Relaxed structures: BaLa on amorphous HfO2

The learned potential PET-MAD made the oxide and the electrode by melting and quenching. DFT then relaxed the atoms toward forces of 0.1 eV/Å.

A periodic stack of oxide and electrode (Ba12Hf42La12O84), relaxed in r2SCAN:
150
Lattice="10.5 0 0 0 10.5 0 0 0 25.6189" pbc="T T T"
O 2.709 1.462 0.059
O 9.247 7.678 0.116
O 7.07 9.127 0.066
Hf 0.657 3.972 0.233
O 4.368 9.469 0.245
O 5.276 3.928 0.311
O 2.685 4.372 0.254
O 9.229 0.493 0.385
Hf 0.996 0.403 0.664
Hf 7.616 4.029 0.83
Hf 4.232 5.749 0.827
Hf 0.644 7.215 0.924
Hf 7.399 7.247 1.011
O 2.753 7.347 1.002
O 5.262 1.311 1.376
Hf 3.581 2.766 1.414
O 9.411 3.202 1.467
O 0.441 5.4 1.853
O 1.514 2.898 1.982
O 5.244 7.29 2.13
O 2.26 10.07 2.124
Hf 8.842 1.315 2.239
Hf 3.865 8.864 2.163
O 7.148 5.366 2.391
O 0.128 0.512 2.532
O 4.075 4.603 2.49
O 7.169 2.727 2.599
O 0.129 8.106 2.661
O 7.924 7.756 3.07
O 7.544 0.196 3.325
Hf 5.733 1.382 3.409
O 3.849 2.257 3.399
O 4.792 10.067 3.414
Hf 0.571 3.749 3.556
Hf 1.091 9.603 3.789
O 9.377 2.453 3.93
Hf 6.226 6.713 3.861
O 2.977 8.307 3.946
Hf 9.579 7.057 4.12
Hf 7.773 3.842 4.345
O 9.591 5.049 4.304
O 2.031 4.894 4.421
Hf 3.966 4.103 4.498
O 4.479 6.093 4.672
O 5.868 3.078 4.826
O 9.843 10.2 4.84
O 0.767 7.694 5.088
O 6.013 8.331 5.119
Hf 7.698 9.593 5.125
O 0.95 2.505 5.239
O 7.133 5.551 5.247
O 2.204 10.396 5.306
O 5.986 0.491 5.411
Hf 2.55 6.712 5.395
Hf 4.217 9.605 5.4
O 8.695 7.868 5.684
Hf 9.615 1.503 5.867
O 8.276 3.008 6.144
O 3.606 2.944 6.192
O 3.629 8.054 6.509
Hf 2.178 1.561 6.594
Hf 5.381 2.018 6.726
O 8.265 0.088 6.799
O 3.995 0.491 6.958
La 5.45 6.58 7.167
O 0.355 1.082 7.389
Ba 9.063 5.195 7.39
Ba 0.124 8.858 7.39
La 3.216 4.45 8.264
La 7.444 10.096 9.039
Ba 3.866 10.124 9.535
La 5.879 3.416 9.903
Ba 0.326 2.148 9.962
La 1.93 6.309 10.557
La 5.53 6.81 10.817
La 8.861 6.327 11.031
La 10.35 9.176 12.18
La 7.52 0.885 12.405
Ba 3.482 1.215 13.443
Ba 10.488 4.026 13.682
Ba 6.224 4.303 13.935
La 7.246 8.047 13.876
Ba 3.219 7.655 14.024
La 7.609 0.068 15.417
La 0.07 0.083 15.513
Ba 8.988 6.686 17.151
Ba 2.583 3.933 17.662
Ba 3.26 9.293 18.095
O 0.408 5.359 18.324
O 0.972 8.133 18.313
Ba 9.186 2.573 18.426
O 0.973 0.407 18.638
O 3.571 1.864 19.108
Hf 10.063 9.456 19.059
O 3.094 6.129 19.164
O 8.622 7.882 19.378
Hf 1.18 6.549 19.581
O 0.862 3.03 19.863
O 7.174 2.272 20.008
O 9.189 0.362 20.22
Hf 1.905 1.334 20.204
O 5.415 4.247 20.269
Hf 4.793 6.301 20.259
Hf 5.127 2.206 20.404
O 4.475 8.306 20.394
O 0.131 8.105 20.796
O 5.749 0.235 20.92
O 2.204 9.824 20.879
O 6.71 6.367 21.197
Hf 8.555 7.423 21.318
Hf 7.32 4.166 21.369
O 1.275 5.388 21.395
Hf 7.691 0.752 21.489
Hf 0.076 3.663 21.615
O 3.581 1.458 21.659
Hf 4.136 9.774 21.735
O 4.098 5.98 22.045
O 7.922 9.19 21.951
O 1.071 1.783 22.067
O 6.244 2.532 22.211
O 9.002 5.327 22.227
O 8.845 2.472 22.341
Hf 0.834 9.141 22.452
O 2.015 7.622 23.043
O 9.849 7.794 23.136
Hf 2.348 5.479 23.172
O 4.804 8.607 23.275
O 3.632 3.639 23.378
O 6.538 4.782 23.37
Hf 5.632 6.638 23.426
O 2.565 10.155 23.411
O 9.998 10.409 23.447
Hf 2.495 1.891 23.548
O 1.132 3.865 23.523
O 7.544 7.284 23.649
O 7.456 0.414 23.72
Hf 5.479 3.156 23.981
O 4.728 1.248 24.079
Hf 8.491 9.127 24.087
Hf 9.127 5.981 24.196
Hf 9.034 1.812 24.301
O 3.73 6.427 24.467
Hf 3.097 8.479 24.606
O 9.136 3.986 24.783
O 0.631 5.935 24.87
O 0.495 1.994 24.975
O 7.17 2.326 25.232
Hf 5.894 0.303 25.363
O 5.9 6.497 25.485
O 1.204 9.057 25.458

A periodic stack of oxide and electrode (Ba12Hf42La12O84), relaxed in r2SCAN:
150
Lattice="10.5 0 0 0 10.5 0 0 0 25.7659" pbc="T T T"
Hf 3.104 9.339 0.027
Hf 5.622 1.95 0.138
Hf 8.067 4.614 0.151
Hf 5.408 6.855 0.309
Hf 8.407 9.372 0.255
O 1.649 0.34 0.628
O 4.332 0.343 0.848
O 6.721 8.469 0.88
O 6.93 0.533 1.013
O 1.23 5.511 1.025
O 1.78 8.072 1.05
O 9.63 7.887 1.054
O 3.85 5.601 1.375
O 6.735 5.645 1.356
O 4.254 8.195 1.535
O 10.248 2.257 1.674
O 2.401 3.048 1.731
O 5.166 3.03 1.662
O 9.161 4.796 1.802
O 9.078 10.197 1.958
Hf 5.672 9.833 2.234
Hf 0.54 4.101 2.332
Hf 8.19 1.671 2.365
Hf 2.306 0.848 2.548
Hf 2.674 6.941 2.5
Hf 3.986 3.937 2.897
Hf 10.044 8.544 2.941
Hf 7.462 5.347 3.278
O 1.015 9.995 3.266
O 3.865 10.313 3.317
O 6.588 0.935 3.398
O 2.252 5.053 3.473
O 8.64 7.022 3.56
O 0.95 7.221 3.645
O 7.885 3.458 3.739
O 5.353 5.214 3.659
O 1.517 1.864 4.085
O 3.729 7.446 4.145
O 6.215 9.043 4.101
O 10.355 4.39 4.206
O 9.099 1.272 4.356
O 3.966 2.783 4.541
O 9.18 9.325 4.626
Hf 7.348 0.106 5.113
Hf 4.168 9.259 5.124
Hf 0.416 0.331 5.221
Hf 1.035 5.811 5.244
O 6.995 6.088 5.334
Hf 9.183 3.077 5.452
Hf 4.782 6.09 5.465
Hf 8.286 7.624 5.535
Hf 1.867 2.84 5.818
O 2.415 9.914 5.81
O 5.318 0.272 5.997
Hf 5.166 2.387 6.085
O 2.842 5.603 6.122
O 7.299 1.97 6.166
O 10.085 6.974 6.167
O 4.901 7.824 6.445
O 0.448 4.162 6.521
O 5.251 4.355 6.559
O 7.738 9.261 6.689
O 3.446 2.307 7.132
O 0.039 10.243 7.184
La 2.236 0.439 7.967
La 8.919 1.227 8.184
Ba 7.041 5.013 8.208
La 9.893 8.237 8.371
Ba 5.878 9.019 8.507
Ba 3.38 4.684 8.621
La 10.36 4.2 8.796
La 8.158 6.617 11.431
La 7.646 2.677 11.459
La 8.354 9.849 11.547
Ba 0.907 1.944 11.749
Ba 1.344 7.158 11.843
Ba 4.587 10.153 12.581
Ba 4.209 4.22 13.006
La 9.751 4.202 14.457
Ba 6.555 6.883 14.46
La 7.242 2.389 14.571
Ba 9.871 9.655 14.741
Ba 2.189 1.976 16.211
Ba 2.39 6.78 17.258
Ba 5.988 10.022 17.275
La 9.068 6.626 17.476
La 5.792 4.157 17.746
La 8.999 1.702 18.266
O 1.521 0.908 18.521
O 0.164 7.71 18.819
O 2.841 8.792 19.123
O 4.435 0.512 19.348
O 7.237 3.101 19.407
Hf 0.955 9.592 19.352
O 7.275 0.628 19.493
O 4.502 3.178 19.674
O 8.912 5.644 19.729
O 6.446 8.675 19.659
Hf 2.913 1.723 19.799
O 9.815 2.803 20.118
Hf 6.834 6.74 20.112
O 1.888 5.829 20.228
Hf 4.463 8.989 20.232
O 9.74 10.482 20.155
Hf 3.778 5.153 20.327
Hf 5.843 1.83 20.51
O 4.785 6.925 20.502
Hf 0.15 6.697 20.609
Hf 8.243 4.035 20.832
Hf 7.855 9.769 20.937
O 1.661 0.475 21.026
O 8.585 7.818 21.141
O 0.888 8.457 21.328
O 5.885 10.426 21.483
Hf 10.362 1.535 21.57
O 3.897 1.757 21.697
O 7.12 5.606 21.964
O 6.678 2.92 22.068
O 4.173 4.554 22.148
O 3.72 9.028 22.065
O 1.311 3.062 22.22
O 8.586 0.67 22.295
O 9.935 5.778 22.297
O 9.2 3.154 22.514
Hf 1.86 9.553 22.719
O 6.978 8.62 23.001
Hf 8.316 7.045 23.208
Hf 2.799 2.063 23.311
Hf 5.737 4.716 23.312
Hf 5.322 9.726 23.349
O 0.884 0.802 23.48
Hf 0.161 4.298 23.596
Hf 7.964 1.96 23.77
O 3.35 0.135 23.987
O 6.259 0.815 24.168
O 1.635 5.606 24.305
O 9.387 8.269 24.389
O 1.67 8.487 24.37
O 6.923 6.176 24.524
O 6.683 3.466 24.648
O 4.026 2.934 24.678
O 4.474 5.54 24.737
O 1.466 3.063 24.847
O 9.497 5.682 24.784
O 4.654 8.404 24.766
O 9.414 3.138 24.9
O 9.04 0.598 25.032
Hf 0.468 7.129 25.43
Hf 0.24 1.547 25.577
Hf 2.855 4.555 25.569
